Relaxed crystal structures

La2Te2S (Cmc21), relaxed in r2SCAN+rVV10:
{"group": "Cmc2_1", "cell": {"a": 4.541, "b": 17.77, "c": 8.223}, "sites": [["La", "4a", 0, 0.0514, 0], ["La", "4a", 0, 0.3228, 0.0772], ["Te", "4a", 0, 0.3023, 0.4709], ["Te", "4a", 0, 0.4501, 0.8037], ["S", "4a", 0, 0.0955, 0.6607]]}

La2Te2S (Pnma), relaxed in r2SCAN+rVV10:
{"group": "Pnma", "cell": {"a": 11.696, "b": 4.489, "c": 12.1}, "sites": [["La", "4c", 0.9895, 0.25, 0.305], ["La", "4c", 0.3045, 0.25, 0.5393], ["Te", "4c", 0.0654, 0.25, 0.8741], ["Te", "4c", 0.8796, 0.25, 0.5563], ["S", "4c", 0.2162, 0.25, 0.1896]]}

La2Te2S (Pnma), relaxed in r2SCAN+rVV10:
{"group": "Pnma", "cell": {"a": 12.165, "b": 4.326, "c": 11.685}, "sites": [["La", "4c", 0.9943, 0.25, 0.332], ["La", "4c", 0.2963, 0.25, 0.4913], ["Te", "4c", 0.0389, 0.25, 0.8715], ["S", "4c", 0.8843, 0.25, 0.5543], ["Te", "4c", 0.2326, 0.25, 0.2015]]}
